Relaxed crystal structures

BaBiSbO6 (P312), relaxed in r2SCAN:
{"group": "P312", "cell": {"a": 5.469, "c": 5.787}, "sites": [["Ba", "1a", 0, 0, 0], ["Bi", "1d", "1/3", "2/3", 0.5], ["Sb", "1f", "2/3", "1/3", 0.5], ["O", "6l", 0.39, 0.0148, 0.3014]]}

Ba4Sn3O10 (I4/mmm), relaxed in r2SCAN:
{"group": "I4/mmm", "cell": {"a": 4.143, "c": 29.829}, "sites": [["Ba", "4e", 0, 0, 0.4313], ["Ba", "4e", 0, 0, 0.2969], ["Sn", "2a", 0, 0, 0], ["Sn", "4e", 0, 0, 0.1388], ["O", "4c", 0, 0.5, 0], ["O", "4e", 0, 0, 0.0692], ["O", "8g", 0, 0.5, 0.1379], ["O", "4e", 0, 0, 0.2078]]}

Ba6Sn5O16 (I4/mmm), relaxed in r2SCAN:
{"group": "I4/mmm", "cell": {"a": 4.138, "c": 46.357}, "sites": [["Ba", "4e", 0, 0, 0.4555], ["Ba", "4e", 0, 0, 0.3668], ["Ba", "4e", 0, 0, 0.2802], ["Sn", "2a", 0, 0, 0], ["Sn", "4e", 0, 0, 0.0891], ["Sn", "4e", 0, 0, 0.1784], ["O", "4c", 0, 0.5, 0], ["O", "4e", 0, 0, 0.0445], ["O", "8g", 0, 0.5, 0.089], ["O", "4e", 0, 0, 0.1336], ["O", "8g", 0, 0.5, 0.1778], ["O", "4e", 0, 0, 0.2228]]}

BaSnO3 (P63/mmc), relaxed in r2SCAN:
{"group": "P6_3/mmc", "cell": {"a": 5.906, "c": 14.583}, "sites": [["Ba", "2b", 0, 0, 0.25], ["Ba", "4f", "1/3", "2/3", 0.1007], ["Sn", "2a", 0, 0, 0], ["Sn", "4f", "1/3", "2/3", 0.847], ["O", "6h", 0.5131, 0.0262, 0.25], ["O", "12k", 0.8364, 0.6728, 0.0816]]}

Ba5Sn4O13 (I4/mmm), relaxed in r2SCAN:
{"group": "I4/mmm", "cell": {"a": 4.14, "c": 38.093}, "sites": [["Ba", "2b", 0, 0, 0.5], ["Ba", "4e", 0, 0, 0.3921], ["Ba", "4e", 0, 0, 0.2867], ["Sn", "4e", 0, 0, 0.0542], ["Sn", "4e", 0, 0, 0.1628], ["O", "2a", 0, 0, 0], ["O", "8g", 0, 0.5, 0.0541], ["O", "4e", 0, 0, 0.1084], ["O", "8g", 0, 0.5, 0.1622], ["O", "4e", 0, 0, 0.2169]]}

BaSnO3 (P63/mmc), relaxed in r2SCAN:
{"group": "P6_3/mmc", "cell": {"a": 5.868, "c": 28.943}, "sites": [["Ba", "2a", 0, 0, 0], ["Ba", "4f", "1/3", "2/3", 0.0807], ["Ba", "4f", "1/3", "2/3", 0.8279], ["Ba", "2b", 0, 0, 0.25], ["Sn", "4f", "1/3", "2/3", 0.9582], ["Sn", "4e", 0, 0, 0.1224], ["Sn", "4f", "1/3", "2/3", 0.2015], ["O", "6g", 0.5, 0, 0], ["O", "12k", 0.8333, 0.6666, 0.0822], ["O", "12k", 0.164, 0.328, 0.1644], ["O", "6h", 0.4876, 0.9752, 0.25]]}

Ba5Sn4O13 (P4/mmm), relaxed in r2SCAN:
{"group": "P4/mmm", "cell": {"a": 4.139, "c": 38.109}, "sites": [["Ba", "2h", 0.5, 0.5, 0.0513], ["Ba", "2g", 0, 0, 0.1243], ["Ba", "2g", 0, 0, 0.2297], ["Ba", "2g", 0, 0, 0.3377], ["Ba", "2g", 0, 0, 0.4459], ["Sn", "1a", 0, 0, 0], ["Sn", "2h", 0.5, 0.5, 0.1748], ["Sn", "2h", 0.5, 0.5, 0.2834], ["Sn", "2h", 0.5, 0.5, 0.3917], ["Sn", "1d", 0.5, 0.5, 0.5], ["O", "2f", 0, 0.5, 0], ["O", "2g", 0, 0, 0.0544], ["O", "2h", 0.5, 0.5, 0.1207], ["O", "2h", 0.5, 0.5, 0.2293], ["O", "2h", 0.5, 0.5, 0.3376], ["O", "2h", 0.5, 0.5, 0.4459], ["O", "4i", 0, 0.5, 0.1754], ["O", "4i", 0, 0.5, 0.2835], ["O", "4i", 0, 0.5, 0.3917], ["O", "2e", 0, 0.5, 0.5]]}
